Relaxed surfaces of CsTe3La4As2 (R-3m)

Miller indices refer to the conventional cell with roughly a = 4.5 Å, c = 60.3 Å. A slab's termination, or an adsorbate's site, needn't be the most stable one. Unless it was free, the lattice is the bulk crystal's, which may come from another functional.

A (0001) slab (4 As, 2 Cs, 8 La and 6 Te atoms), relaxed in r2SCAN:
20
Lattice="4.5228 0 0 0 7.8336 0 0 0 36.4842" pbc="T T F"
Cs 0 0.004 8.589
Te 0 2.65 10.946
Te 2.261 6.493 10.963
La 2.261 1.328 12.804
La 0 5.206 12.842
As 0 0.001 14.59
As 2.261 3.918 14.597
La 0 2.608 16.231
La 2.261 6.534 16.223
Te 2.261 1.306 18.242
Te 0 5.222 18.242
La 0 0.004 20.253
La 2.261 3.911 20.261
As 0 2.61 21.894
As 2.261 6.527 21.887
La 0 5.239 23.643
La 2.261 1.284 23.68
Te 2.261 3.952 25.521
Te 0 7.795 25.539
Cs 0 2.607 27.895

A (0001) slab with Cs beyond the crystal's formula (2 As, 2 Cs, 4 La and 3 Te atoms), relaxed in r2SCAN:
11
Lattice="4.5228 0 0 -2.2614 3.9168 0 0 0 36.4842" pbc="T T F"
Cs 0 0 8.432
Te 0 2.611 10.936
La 2.261 1.306 12.884
As 0 0 14.584
La 0 2.611 16.229
Te 2.261 1.306 18.242
La 0 0 20.255
As 0 2.611 21.901
La 2.261 1.306 23.6
Te 0 0 25.548
Cs 0 2.611 28.052

A (0001) slab with As2La4Te3 beyond the crystal's formula (4 As, 1 Cs, 8 La and 6 Te atoms), relaxed in r2SCAN:
19
Lattice="4.5228 0 0 -2.2614 3.9168 0 0 0 51.0689" pbc="T T F"
Te 0 0 8.195
La 0 2.611 9.849
As 2.261 1.306 11.867
La 0 0 13.355
Te 0 2.611 15.47
La 2.261 1.306 17.513
As 0 0 19.133
La 0 2.611 20.917
Te 2.261 1.306 22.78
Cs 0 0 25.534
Te 0 2.611 28.289
La 2.261 1.306 30.152
As 0 0 31.936
La 0 2.611 33.556
Te 2.261 1.306 35.598
La 0 0 37.714
As 0 2.611 39.202
La 2.261 1.306 41.22
Te 0 0 42.874
